Relaxed structures from a DFT study of these cases:
- an O vacancy with added N near the interface of amorphous Al2O3 on amorphous SiO2
- an O vacancy near the interface of amorphous Al2O3 on amorphous SiO2

They can include metastable forms and reference structures, such as a clean host or a free molecule. Learned potentials proposed many of the starting structures, and made any amorphous part.

A periodic cell (Al52NO147Si35, charge +1), relaxed in r2SCAN:
235
Lattice="11 0 0 0 11 0 0 0 24.3453" pbc="T T T"
Al 5.292 1.006 0.127
Al 2.38 8.319 0.083
Al 2.442 2.917 0.226
O 2.88 6.303 0.287
Si 7.092 7.422 0.265
O 1.017 1.915 0.356
Si 8.861 5.147 0.444
O 4.182 8.66 0.365
O 4.042 2.192 0.551
Al 5.945 4.834 0.593
O 2.361 10.231 0.589
Al 0.875 0.17 0.711
Al 10.49 2.797 0.79
O 9.386 1.529 1.055
O 7.589 4.342 1.162
O 6.017 6.555 1.199
Al 9.822 7.719 1.295
O 8.062 8.282 1.29
Al 3.811 9.972 1.594
O 5.076 0.181 1.731
O 9.492 5.989 1.718
O 1.869 7.949 1.751
O 2.542 3.647 1.897
Al 2.374 6.272 2.03
O 5.36 4.143 2.105
Al 4.11 2.957 2.225
Al 8.407 1.229 2.393
O 10.876 3.513 2.357
O 0.651 10.85 2.479
O 10.507 8.564 2.619
O 7.427 10.815 2.735
Al 7.366 9.076 2.839
Al 5.388 6.788 2.935
Al 1.266 9.163 2.894
O 7.014 2.245 3.043
Al 7.031 4.091 2.971
O 1.156 5.522 3.026
O 5.741 8.478 2.987
Al 10.331 5.099 3.054
Al 5.873 0.831 3.228
O 3.064 9.835 3.177
O 3.67 6.395 3.321
Al 1.396 3.705 3.391
O 4.364 1.956 3.649
O 8.658 4.208 3.74
O 9.546 1.357 3.792
Al 0.258 0.819 3.865
O 6.354 5.639 3.939
O 1.52 2.004 4.071
O 8.352 8.443 4.113
O 10.034 6.357 4.234
Al 10.181 8.076 4.352
O 1 8.514 4.545
O 2.812 4.018 4.556
Al 9.423 2.858 4.734
Al 3.854 10.202 4.682
O 5.521 10.863 4.706
O 10.86 3.954 4.873
Al 3.058 5.707 4.945
Al 3.115 2.229 4.986
O 0.138 10.816 5.371
Al 9.314 5.388 5.459
O 2.929 0.435 5.567
O 3.549 8.725 5.63
Al 6.297 5.951 5.742
Al 7.98 8.291 5.849
Al 1.844 8.239 6.034
O 8.084 10.194 6.024
O 4.416 5.709 6.102
O 8.04 6.4 6.128
O 6.156 7.758 6.13
Al 6.542 0.049 6.187
Al 9.565 0.177 6.218
O 10.08 1.888 6.204
O 8.774 3.833 6.204
O 1.972 6.504 6.219
O 9.822 8.182 6.157
Al 1.5 0.039 6.51
O 7.052 1.615 6.601
O 6.256 4.308 6.589
O 3.613 2.735 6.755
Al 10.703 3.631 6.751
O 10.48 5.512 6.913
Al 4.769 8.531 6.861
Al 7.453 3.174 7.125
Al 4.582 4.194 7.067
O 5.621 10.028 7.228
O 1.383 3.979 7.318
O 1.665 9.487 7.356
Al 9.757 7.061 7.603
O 1.28 1.304 7.698
Al 1.193 5.729 7.748
O 9.819 0.004 7.977
Al 2.331 2.723 8.086
O 10.144 3.111 8.444
O 0.351 7.306 8.39
O 8.643 8.319 8.402
Al 10.692 1.442 8.543
O 4.024 8.703 8.488
O 7.533 3.522 8.896
O 4.58 4.08 8.85
O 8.805 5.912 8.855
Al 2.448 9.35 9
Al 5.684 9.671 8.99
Al 8.858 9.942 9.024
O 2.528 5.658 9.097
O 7.256 10.54 9.25
Al 9.152 4.243 9.364
Al 7.818 7.227 9.515
O 5.014 0.153 9.722
O 6.232 8.039 9.712
O 2.03 2.687 9.832
Al 6.08 3.85 9.826
N 1.199 5.354 9.869
O 2.448 10.813 9.985
Al 0.548 7.072 10.145
O 10.939 1.013 10.238
Al 3.92 5.303 10.24
O 1.918 8.216 10.32
Al 6.655 0.724 10.5
O 5.753 5.395 10.561
O 9.54 9.917 10.616
Al 1.697 1.242 10.828
O 8.327 1.245 10.894
O 9.882 4.223 10.937
O 5.995 2.503 10.995
Al 4.041 10.805 11.133
Si 9.669 0.408 11.181
Al 1.377 3.989 11.184
O 4.023 6.88 11.163
O 7.809 6.893 11.226
Al 5.9 7.097 11.325
O 10.317 7.406 11.267
O 3.248 4.223 11.575
Si 2.921 7.985 11.648
O 3.716 9.31 11.91
O 5.828 10.984 11.941
O 3.123 0.999 12.059
O 0.949 2.385 12.137
O 7.643 4.048 12.192
Si 9.083 7.174 12.246
Si 9.227 4.35 12.422
Si 6.465 3.037 12.536
O 0.909 4.966 12.594
O 10.193 0.603 12.695
O 1.978 7.409 12.8
O 6.035 7.878 12.879
O 9.283 5.808 13.092
O 5.279 3.918 13.186
Si 3.67 4.071 13.196
Si 10.801 2.004 13.283
O 8.617 8.335 13.259
O 9.748 3.198 13.391
Si 6.122 0.327 13.504
O 6.877 1.779 13.457
Si 1.623 6.002 13.569
Si 3.257 1.146 13.702
O 3.096 2.74 13.932
Si 7.109 8.508 13.896
O 3.088 5.351 13.981
O 4.686 0.591 14.19
O 6.932 10.125 14.163
O 2.161 0.226 14.426
O 0.191 1.744 14.814
O 0.682 6.375 14.802
O 7.037 7.804 15.34
Si 1.078 0.629 15.576
O 0.237 10.382 16.108
Si 10.975 6.512 16.236
O 10.356 7.997 16.433
O 9.775 5.445 16.474
O 1.861 1.3 16.792
Si 6.842 7.848 16.941
Si 10.676 9.36 17.239
O 1.115 6.253 17.339
O 5.389 7.229 17.296
O 7.022 9.421 17.413
O 8.106 1.194 17.624
O 7.808 6.75 17.627
O 1.629 3.694 17.701
Si 8.834 5.521 17.805
O 3.147 8.203 17.911
O 8.178 4.019 17.992
O 9.417 9.992 18.005
Si 1.84 2.168 18.137
Si 7.937 10.601 18.121
Si 1.828 5.181 18.293
O 3.4 5.59 18.289
Si 4.182 7.022 18.318
O 0.702 9.037 18.428
Si 7.985 2.523 18.621
O 3.262 1.988 18.894
O 9.752 6.032 19.047
Si 2.197 8.957 18.968
O 0.714 1.583 19.174
O 2.732 10.447 19.157
O 6.504 2.304 19.276
O 7.309 10.798 19.618
O 1.107 5.177 19.755
Si 3.327 0.725 19.914
O 9.04 2.392 19.871
O 4.649 7.196 19.878
Si 6.33 0.97 20.203
O 4.833 0.409 20.273
Si 10.662 5.668 20.338
O 2.286 8.121 20.36
Si 0.755 1.29 20.788
O 9.7 4.634 21.122
Si 3.6 7.5 21.083
O 2.328 1.055 21.173
O 10.84 0.061 21.28
Si 9.599 3.058 21.252
O 0.119 2.564 21.546
O 10.995 6.737 21.469
O 6.611 1.37 21.717
O 3.289 6.197 21.979
O 4.279 8.604 22.052
O 9.893 8.878 22.161
O 8.658 2.687 22.511
Si 10.032 10.428 22.55
Si 10.992 7.796 22.669
O 8.566 0.07 22.781
Si 7.711 1.431 22.883
O 1.501 8.289 22.973
O 2.426 4.068 23.329
Si 3.381 5.35 23.345
Si 5.019 9.142 23.346
O 5.046 10.717 23.38
O 6.452 8.389 23.53
O 4.921 4.894 23.604
O 7.958 6.224 23.915
O 10.799 10.475 23.955
O 10.47 7.305 24.127
O 6.862 1.672 24.245
O 9.963 4.189 24.214

A periodic cell (Al52NO147Si35, charge +1, net moment 2 μB), relaxed in r2SCAN:
235
Lattice="11 0 0 0 11 0 0 0 24.3453" pbc="T T T"
Al 2.396 8.412 0.036
Al 5.369 1.024 0.122
Al 2.515 2.929 0.145
O 2.896 6.358 0.213
Si 7.127 7.432 0.23
O 1.061 1.972 0.362
Si 8.911 5.177 0.407
O 4.198 8.727 0.353
O 4.096 2.191 0.51
Al 6.016 4.835 0.584
O 2.372 10.306 0.584
Al 0.87 0.234 0.731
Al 10.536 2.834 0.834
O 7.667 4.364 1.143
O 9.467 1.554 1.161
O 6.084 6.561 1.185
Al 9.854 7.785 1.199
O 8.095 8.335 1.22
O 9.545 6.066 1.649
Al 3.832 10.043 1.586
O 5.139 0.218 1.733
O 1.88 8.011 1.697
O 2.655 3.724 1.779
Al 2.404 6.335 1.943
O 5.452 4.141 2.091
Al 4.191 2.971 2.179
O 10.935 3.563 2.401
Al 8.515 1.282 2.535
O 0.619 10.894 2.487
O 10.517 8.561 2.568
Al 7.414 9.115 2.794
Al 1.259 9.224 2.843
O 7.501 10.856 2.762
Al 5.457 6.797 2.919
Al 7.143 4.123 2.993
Al 10.337 5.173 2.978
O 1.209 5.556 2.968
O 5.808 8.486 2.953
O 7.099 2.29 3.095
Al 5.94 0.881 3.245
Al 1.535 3.708 3.201
O 3.713 6.45 3.202
O 3.062 9.915 3.16
O 4.43 2.02 3.642
O 8.77 4.402 3.692
Al 0.326 0.907 3.895
O 9.601 1.372 3.944
O 1.674 2.018 3.897
O 6.371 5.631 3.97
O 8.383 8.396 4.054
O 10.166 6.297 4.316
Al 10.194 8.028 4.291
O 2.786 4.089 4.465
O 0.97 8.585 4.484
Al 3.866 10.324 4.655
O 5.552 10.858 4.667
Al 3.068 5.774 4.783
Al 3.166 2.356 4.994
Al 9.131 5.222 5.324
Al 9.405 2.39 5.374
O 10.891 3.304 5.401
O 0.245 10.924 5.432
O 3.008 0.561 5.61
O 3.563 8.828 5.573
Al 6.228 5.963 5.786
Al 7.884 8.262 5.76
O 4.385 5.765 5.928
Al 1.877 8.363 5.922
O 8.402 3.68 6.065
O 8.043 6.433 6.072
O 1.987 6.619 6.078
O 6.117 7.76 6.112
O 9.826 8.39 6.147
O 7.964 10.075 6.077
Al 6.498 0.069 6.208
Al 9.689 10.447 6.401
Al 1.588 0.164 6.56
O 6.538 1.709 6.598
O 9.474 1.254 6.717
O 3.495 2.987 6.746
O 10.321 5.492 6.708
Al 4.742 8.556 6.832
Al 10.938 3.915 7.009
O 6.111 4.614 7.035
Al 7.136 3.189 7.149
O 5.595 10.024 7.241
Al 4.343 4.543 7.323
O 1.698 9.526 7.317
Al 9.729 6.93 7.526
O 1.234 1.453 7.688
O 1.477 4.252 7.733
Al 1.742 5.982 7.732
Al 2.416 2.786 8.22
O 10.111 10.484 8.151
Al 10.474 1.304 8.314
O 10.138 3.102 8.38
O 0.411 7.049 8.382
O 3.356 5.82 8.48
O 8.726 8.133 8.494
O 4.015 8.707 8.47
O 8.74 5.718 8.776
O 7.439 3.296 8.943
O 4.398 3.694 9.025
Al 2.462 9.368 8.957
Al 5.707 9.609 8.976
Al 8.911 9.73 9.187
Al 9.031 4.068 9.349
O 7.308 10.413 9.293
Al 7.75 7.013 9.439
O 6.218 7.935 9.647
O 5.045 0.101 9.719
O 1.99 2.663 9.946
Al 5.976 3.653 9.857
O 2.427 10.81 9.944
Al 3.948 5.241 10.127
O 10.829 1.024 10.163
Al 0.505 7.099 10.153
O 1.913 8.18 10.242
N 1.248 5.381 10.323
O 5.761 5.307 10.427
Al 6.659 0.638 10.514
Al 1.58 1.158 10.791
O 9.494 9.881 10.799
O 8.283 1.243 10.896
O 9.798 4.158 10.907
O 5.95 2.411 11.116
O 4.008 6.798 11.098
Al 4.037 10.792 11.115
Si 9.631 0.421 11.187
O 7.781 6.79 11.178
O 10.263 7.412 11.227
Al 1.524 3.796 11.34
Al 5.885 7.013 11.26
O 3.327 4.196 11.623
Si 2.934 7.928 11.569
O 3.717 9.256 11.818
O 3.071 0.937 12.049
O 5.809 10.921 11.956
O 0.931 2.282 12.199
Si 9.032 7.133 12.202
O 7.617 4 12.257
Si 9.2 4.313 12.406
Si 6.467 2.966 12.612
O 0.955 4.889 12.632
O 10.129 0.608 12.713
O 1.973 7.355 12.712
O 5.993 7.786 12.827
O 9.307 5.783 13.045
Si 3.726 4.062 13.247
O 8.555 8.286 13.209
Si 10.755 1.97 13.334
O 5.321 3.884 13.298
O 9.763 3.212 13.412
Si 6.086 0.265 13.52
O 6.877 1.698 13.524
Si 1.66 5.992 13.568
Si 3.221 1.124 13.681
O 3.087 2.725 13.917
Si 7.053 8.433 13.855
O 3.117 5.352 14.007
O 4.642 0.558 14.18
O 6.855 10.035 14.171
O 2.116 0.23 14.425
O 0.698 6.405 14.765
O 0.128 1.717 14.869
O 7.022 7.723 15.295
Si 1.065 0.625 15.603
O 0.259 10.363 16.144
Si 10.998 6.516 16.21
O 9.812 5.432 16.431
O 10.359 7.989 16.426
O 1.866 1.314 16.795
Si 6.869 7.833 16.896
O 1.16 6.271 17.29
O 5.41 7.253 17.272
Si 10.692 9.334 17.258
O 7.079 9.41 17.343
O 8.163 1.179 17.608
O 7.825 6.727 17.582
O 1.712 3.732 17.663
Si 8.862 5.51 17.758
O 8.213 4.007 17.949
O 3.2 8.282 17.91
O 9.445 9.967 18.04
Si 1.885 2.208 18.123
Si 7.967 10.586 18.096
Si 1.874 5.218 18.267
O 3.434 5.657 18.296
Si 4.22 7.085 18.313
O 0.721 8.989 18.436
Si 8.023 2.517 18.593
O 3.312 1.999 18.86
O 9.784 6.042 18.986
Si 2.216 8.982 18.977
O 0.755 1.679 19.183
O 6.534 2.291 19.228
O 2.673 10.493 19.207
O 7.309 10.778 19.578
O 1.134 5.202 19.717
Si 3.348 0.764 19.913
O 9.067 2.424 19.856
O 4.717 7.267 19.861
O 4.851 0.403 20.243
Si 6.349 0.964 20.164
Si 10.693 5.714 20.287
O 2.33 8.118 20.343
Si 0.802 1.369 20.794
O 9.736 4.693 21.089
Si 3.659 7.536 21.066
O 2.383 1.167 21.177
Si 9.612 3.119 21.23
O 10.935 0.105 21.278
O 0.02 6.82 21.383
O 0.119 2.61 21.562
O 6.641 1.381 21.67
O 3.372 6.216 21.936
O 4.286 8.66 22.044
O 9.919 8.951 22.125
O 8.632 2.797 22.471
Si 10.088 10.493 22.533
Si 0.026 7.861 22.599
O 8.643 0.179 22.741
Si 7.734 1.504 22.836
O 1.529 8.365 22.917
O 2.494 4.089 23.257
Si 3.437 5.381 23.31
Si 5.053 9.171 23.335
O 5.132 10.743 23.368
O 6.46 8.372 23.488
O 4.968 4.923 23.61
O 8.002 6.241 23.872
O 10.508 7.339 24.044
O 10.825 10.512 23.956
O 6.906 1.741 24.204
O 10.03 4.207 24.223

A periodic cell (Al52NO147Si35, net moment 1 μB), relaxed in r2SCAN:
235
Lattice="11 0 0 0 11 0 0 0 24.3453" pbc="T T T"
Al 5.271 1.02 0.132
Al 2.351 8.357 0.082
Al 2.423 2.929 0.221
O 0.992 1.929 0.334
O 2.83 6.332 0.267
Si 7.084 7.442 0.283
Si 8.83 5.154 0.441
O 4.154 8.689 0.36
O 4.026 2.21 0.551
Al 5.904 4.857 0.596
O 2.335 10.262 0.592
Al 0.842 0.194 0.726
Al 10.466 2.809 0.788
O 9.366 1.537 1.058
O 7.547 4.353 1.13
O 6.001 6.572 1.197
Al 9.814 7.709 1.312
O 8.059 8.291 1.308
Al 3.782 9.992 1.608
O 5.057 0.191 1.726
O 9.472 5.982 1.711
O 1.853 7.991 1.749
O 2.52 3.67 1.871
Al 2.335 6.303 2.017
O 5.329 4.169 2.105
Al 4.08 2.984 2.24
O 10.876 3.517 2.34
Al 8.399 1.25 2.415
O 0.622 10.886 2.494
O 10.494 8.573 2.62
O 7.41 10.836 2.725
Al 7.358 9.1 2.861
Al 1.24 9.196 2.906
O 6.986 2.26 3.021
Al 7.007 4.107 2.964
O 1.113 5.547 3.003
Al 5.381 6.791 2.951
O 5.742 8.481 2.983
Al 10.285 5.079 3.077
Al 5.851 0.853 3.228
O 3.038 9.88 3.191
O 3.648 6.427 3.265
Al 1.384 3.728 3.372
O 4.351 1.981 3.653
O 8.648 4.183 3.664
O 9.527 1.382 3.815
Al 0.253 0.874 3.888
O 6.358 5.641 3.949
O 1.526 2.044 4.086
O 8.355 8.512 4.143
O 9.969 6.367 4.223
Al 10.166 8.083 4.362
O 2.798 4.068 4.495
O 0.976 8.549 4.549
Al 3.831 10.262 4.698
O 5.514 10.873 4.695
Al 9.35 2.882 4.771
O 10.801 3.97 4.869
Al 3.042 5.751 4.902
Al 3.135 2.33 5.036
O 0.152 10.876 5.397
Al 9.27 5.418 5.489
O 2.95 0.509 5.604
O 3.521 8.784 5.638
Al 6.257 6.01 5.784
Al 7.984 8.332 5.883
O 4.422 5.812 5.968
Al 1.82 8.247 6.038
O 8.603 3.865 6.143
O 8.012 6.459 6.121
O 6.159 7.836 6.138
O 8.081 10.266 6.067
Al 6.518 0.113 6.191
Al 9.58 0.22 6.247
O 10.036 1.944 6.233
O 1.938 6.513 6.166
O 9.836 8.202 6.168
Al 1.523 0.073 6.531
O 6.902 1.729 6.536
O 3.618 2.906 6.754
Al 10.73 3.69 6.761
O 6.151 4.571 6.932
O 10.434 5.501 6.886
Al 4.754 8.577 6.856
Al 7.291 3.272 7.14
O 5.611 10.081 7.237
O 1.391 3.98 7.33
Al 4.389 4.517 7.334
O 1.658 9.505 7.363
Al 9.829 7.044 7.601
O 1.31 1.327 7.721
Al 1.457 5.708 7.864
O 9.844 0.032 8.003
Al 2.394 2.747 8.107
O 10.177 3.142 8.449
O 3.258 5.627 8.445
O 0.426 7.275 8.381
O 8.701 8.309 8.416
O 4.038 8.748 8.493
Al 10.724 1.479 8.563
O 8.828 5.894 8.846
O 7.558 3.43 8.932
O 4.578 3.704 9.019
Al 2.45 9.345 8.996
Al 5.7 9.672 8.987
Al 8.895 9.936 9.033
O 7.285 10.519 9.274
Al 9.134 4.223 9.353
Al 7.829 7.2 9.477
O 6.249 8.02 9.684
O 5.046 0.138 9.761
O 2.007 2.671 9.851
Al 6.102 3.723 9.871
N 1.178 5.311 9.852
O 2.455 10.789 10.006
Al 3.971 5.209 10.097
Al 0.564 7.037 10.144
O 10.947 1.015 10.259
O 1.947 8.17 10.295
O 5.802 5.345 10.467
Al 6.681 0.679 10.55
O 9.588 9.896 10.624
Al 1.708 1.224 10.837
O 9.821 4.194 10.944
O 8.344 1.194 10.969
O 6.056 2.432 11.096
O 4.033 6.795 11.084
Al 4.052 10.761 11.141
Si 9.703 0.38 11.207
Al 1.414 3.973 11.176
O 7.831 6.866 11.196
Al 5.908 7.032 11.265
O 10.346 7.402 11.274
O 3.269 4.21 11.566
Si 2.965 7.914 11.6
O 3.763 9.236 11.873
O 5.841 10.934 11.984
O 3.136 0.952 12.074
O 0.977 2.368 12.155
Si 9.092 7.154 12.223
O 7.635 4.037 12.318
Si 9.226 4.334 12.444
Si 6.487 2.985 12.618
O 0.925 4.931 12.6
O 10.241 0.576 12.72
O 2.023 7.364 12.771
O 6.031 7.791 12.847
O 9.308 5.803 13.091
O 5.28 3.868 13.227
Si 3.676 4.042 13.182
O 8.601 8.308 13.241
Si 10.829 1.994 13.291
O 9.777 3.186 13.405
Si 6.118 0.276 13.544
O 6.886 1.723 13.548
Si 1.649 5.974 13.554
Si 3.262 1.119 13.709
O 3.095 2.712 13.929
Si 7.088 8.44 13.87
O 3.102 5.316 13.989
O 4.678 0.553 14.223
O 6.894 10.046 14.196
O 2.159 0.199 14.432
O 0.206 1.745 14.833
O 0.715 6.375 14.792
O 7.022 7.727 15.318
Si 1.087 0.621 15.578
O 0.236 10.383 16.122
Si 10.998 6.499 16.218
O 10.376 7.983 16.426
O 9.797 5.432 16.46
O 1.886 1.287 16.79
Si 6.845 7.809 16.916
Si 10.682 9.345 17.236
O 1.125 6.237 17.335
O 5.396 7.195 17.304
O 7.031 9.387 17.378
O 8.123 1.164 17.603
O 7.819 6.722 17.614
O 1.606 3.677 17.718
Si 8.853 5.501 17.788
O 3.146 8.167 17.897
O 8.2 3.994 17.966
O 9.415 9.955 18.009
Si 1.835 2.148 18.136
Si 7.936 10.57 18.096
Si 1.826 5.166 18.299
O 3.403 5.561 18.297
Si 4.184 6.994 18.32
O 0.711 9.031 18.426
Si 8 2.498 18.594
O 3.25 1.99 18.911
Si 2.212 8.948 18.948
O 9.758 6.013 19.04
O 2.771 10.436 19.098
O 0.708 1.53 19.153
O 6.51 2.283 19.233
O 7.291 10.772 19.585
O 1.11 5.182 19.762
Si 3.326 0.705 19.9
O 9.045 2.376 19.852
O 4.644 7.187 19.878
Si 6.333 0.958 20.175
O 4.833 0.408 20.268
Si 10.66 5.662 20.343
O 2.296 8.143 20.355
Si 0.743 1.258 20.772
O 9.696 4.617 21.112
Si 3.6 7.509 21.086
O 2.31 0.986 21.155
Si 9.612 3.038 21.234
O 10.791 0.067 21.281
O 0.145 2.566 21.498
O 10.981 6.73 21.478
O 6.633 1.376 21.677
O 3.261 6.206 21.966
O 4.294 8.605 22.049
O 9.88 8.871 22.163
O 8.694 2.638 22.496
Si 10.004 10.42 22.562
Si 10.988 7.8 22.676
O 8.527 0.034 22.794
Si 7.702 1.417 22.873
O 1.494 8.315 22.953
O 2.406 4.077 23.316
Si 3.346 5.37 23.343
Si 5.008 9.163 23.355
O 5.03 10.74 23.365
O 4.888 4.926 23.599
O 6.443 8.421 23.555
O 7.958 6.259 23.913
O 10.784 10.485 23.954
O 10.486 7.323 24.141
O 6.836 1.688 24.211
O 9.924 4.191 24.199

A periodic cell (Al52NO147Si35, charge +2, net moment 1 μB), relaxed in r2SCAN:
235
Lattice="11 0 0 0 11 0 0 0 24.3453" pbc="T T T"
Al 5.336 1.012 0.099
Al 2.388 8.317 0.059
Al 2.456 2.898 0.195
O 1.017 1.915 0.332
O 2.896 6.302 0.272
Si 7.101 7.416 0.257
O 4.184 8.685 0.337
Si 8.871 5.143 0.449
O 4.062 2.177 0.517
Al 5.96 4.824 0.592
O 2.335 10.237 0.569
Al 0.841 0.172 0.682
Al 10.499 2.786 0.797
O 9.444 1.49 1.133
O 7.607 4.343 1.181
O 6.024 6.551 1.192
Al 9.835 7.714 1.281
O 8.074 8.273 1.284
Al 3.803 10.01 1.547
O 5.107 0.178 1.703
O 9.506 5.986 1.72
O 1.877 7.945 1.729
O 2.556 3.613 1.875
Al 2.39 6.274 2.004
O 5.378 4.121 2.1
Al 4.129 2.934 2.191
O 10.883 3.501 2.373
Al 8.443 1.215 2.458
O 0.637 10.85 2.46
O 10.52 8.551 2.607
Al 7.4 9.06 2.844
Al 1.272 9.171 2.85
O 7.455 10.803 2.757
Al 5.412 6.782 2.921
Al 7.053 4.083 2.981
Al 10.362 5.1 3.035
O 1.189 5.504 3.015
O 5.784 8.461 3.018
O 7.045 2.238 3.059
O 3.076 9.848 3.14
Al 5.897 0.821 3.206
O 3.69 6.395 3.29
Al 1.427 3.682 3.364
O 4.379 1.934 3.621
O 8.68 4.204 3.793
Al 0.282 0.81 3.856
O 9.553 1.335 3.906
O 6.366 5.627 3.931
O 1.548 1.984 4.05
O 8.399 8.431 4.118
O 10.088 6.339 4.232
Al 10.214 8.06 4.351
O 2.83 4.004 4.536
O 1.018 8.545 4.513
Al 3.876 10.208 4.64
O 5.538 10.856 4.684
Al 9.438 2.847 4.816
O 10.891 3.893 4.93
Al 3.085 5.696 4.888
Al 3.139 2.212 4.954
Al 9.322 5.371 5.43
O 0.162 10.833 5.379
O 2.948 0.418 5.56
O 3.593 8.741 5.609
Al 6.307 5.951 5.73
Al 8.015 8.267 5.847
Al 1.898 8.259 5.962
O 8.1 10.161 6.023
Al 6.569 0.038 6.146
O 4.423 5.708 6.065
O 8.054 6.387 6.092
Al 9.579 0.134 6.214
O 1.998 6.532 6.156
O 6.186 7.752 6.159
O 9.862 8.151 6.191
O 8.796 3.827 6.254
O 10.095 1.861 6.402
Al 1.525 0.024 6.514
O 7.096 1.61 6.515
O 6.257 4.319 6.597
O 3.634 2.735 6.71
Al 10.727 3.713 6.802
O 10.517 5.536 6.867
Al 4.804 8.555 6.853
Al 7.43 3.158 7.107
Al 4.576 4.212 7.053
O 5.651 10.053 7.224
O 1.66 9.433 7.345
O 1.413 4.008 7.392
Al 9.759 6.992 7.631
O 1.324 1.298 7.699
Al 1.377 5.783 7.702
Al 2.389 2.706 8.037
O 9.848 10.93 7.972
Al 10.633 1.481 8.373
O 10.193 3.202 8.511
O 8.697 8.289 8.459
O 4.057 8.738 8.481
O 0.31 7.031 8.594
O 4.546 4.003 8.839
O 8.695 5.867 8.797
O 7.47 3.439 8.891
O 2.609 5.765 9.002
Al 2.476 9.333 8.968
Al 5.705 9.715 8.984
Al 8.876 9.924 9.043
O 7.28 10.55 9.276
Al 9.044 4.223 9.359
Al 7.779 7.206 9.499
O 5.047 0.244 9.684
O 6.226 8.072 9.723
O 2.098 2.651 9.802
Al 6.027 3.836 9.823
O 2.474 10.805 9.924
O 10.923 1.083 10.146
Al 3.906 5.402 10.102
Al 0.543 7.155 10.314
O 1.934 8.262 10.352
Al 6.678 0.774 10.493
O 5.748 5.437 10.471
O 9.545 9.998 10.635
Al 1.648 1.157 10.737
O 8.325 1.351 10.857
O 9.637 4.31 10.961
Si 9.664 0.508 11.124
O 5.991 2.568 11.074
Al 1.628 3.745 11.11
N 0.996 5.481 11.095
Al 4.074 10.884 11.086
O 4.022 6.887 11.194
O 7.814 6.924 11.228
Al 5.903 7.113 11.324
O 10.306 7.604 11.375
O 3.289 4.243 11.593
Si 2.994 8.061 11.635
O 3.816 9.368 11.837
O 5.831 0.045 11.927
O 3.056 1.012 12.005
O 0.942 2.445 12.108
Si 9.043 7.272 12.282
O 7.538 4.154 12.447
Si 9.117 4.442 12.476
O 0.91 5.281 12.47
O 10.181 0.712 12.642
Si 6.418 3.057 12.633
O 2.075 7.603 12.882
O 5.993 7.841 12.905
O 9.306 5.904 13.112
Si 3.64 4.077 13.23
Si 10.782 2.082 13.276
O 5.221 3.905 13.312
O 8.538 8.412 13.29
O 9.819 3.343 13.398
Si 6.066 0.344 13.512
O 6.853 1.778 13.514
Si 1.689 6.247 13.648
Si 3.172 1.154 13.656
O 2.982 2.754 13.895
Si 7.032 8.512 13.937
O 3.01 5.367 13.978
O 4.608 0.638 14.14
O 6.797 10.117 14.203
O 2.071 0.216 14.344
O 0.174 1.79 14.796
O 0.641 6.423 14.798
O 7.007 7.794 15.369
Si 1.039 0.639 15.544
O 0.164 10.427 16.1
Si 10.954 6.524 16.277
O 9.744 5.47 16.458
O 10.387 8.018 16.477
O 1.905 1.284 16.715
Si 6.82 7.833 16.974
O 1.122 6.184 17.311
O 5.374 7.181 17.296
Si 10.668 9.404 17.267
O 6.997 9.405 17.445
O 8.09 1.176 17.615
O 1.572 3.63 17.706
O 7.804 6.75 17.658
Si 8.819 5.509 17.811
O 3.084 8.073 17.862
O 8.171 4.005 17.959
O 9.393 9.977 18.042
Si 1.828 2.097 18.101
Si 7.912 10.594 18.143
Si 1.822 5.113 18.29
O 3.401 5.494 18.265
Si 4.16 6.941 18.303
O 0.74 9.135 18.426
Si 7.977 2.514 18.601
O 3.232 1.954 18.89
Si 2.242 8.938 18.924
O 9.759 5.986 19.047
O 2.937 10.373 19.02
O 0.697 1.415 19.07
O 6.492 2.318 19.251
O 7.284 10.815 19.635
O 9.038 2.386 19.845
O 1.115 5.154 19.751
Si 3.343 0.665 19.875
O 4.62 7.155 19.855
Si 6.331 1.012 20.217
Si 10.669 5.63 20.345
O 2.296 8.152 20.346
O 4.834 0.475 20.356
Si 0.72 1.186 20.699
O 2.268 0.857 21.094
O 9.718 4.593 21.141
Si 3.598 7.503 21.071
O 10.705 0.065 21.244
Si 9.662 3.007 21.219
O 0.211 2.55 21.388
O 0.011 6.707 21.464
O 6.668 1.466 21.705
O 3.291 6.204 21.974
O 4.303 8.607 22.023
O 9.885 8.834 22.149
O 8.836 2.545 22.529
Si 9.972 10.387 22.535
Si 0.001 7.773 22.658
O 8.482 10.963 22.806
Si 7.751 1.399 22.883
O 1.505 8.284 22.953
O 2.443 4.063 23.312
Si 3.398 5.345 23.331
Si 5.04 9.146 23.32
O 5.091 10.722 23.353
O 6.46 8.376 23.52
O 4.937 4.891 23.599
O 7.968 6.211 23.916
O 10.777 10.475 23.917
O 10.489 7.282 24.121
O 6.907 1.689 24.24
O 9.965 4.174 24.226
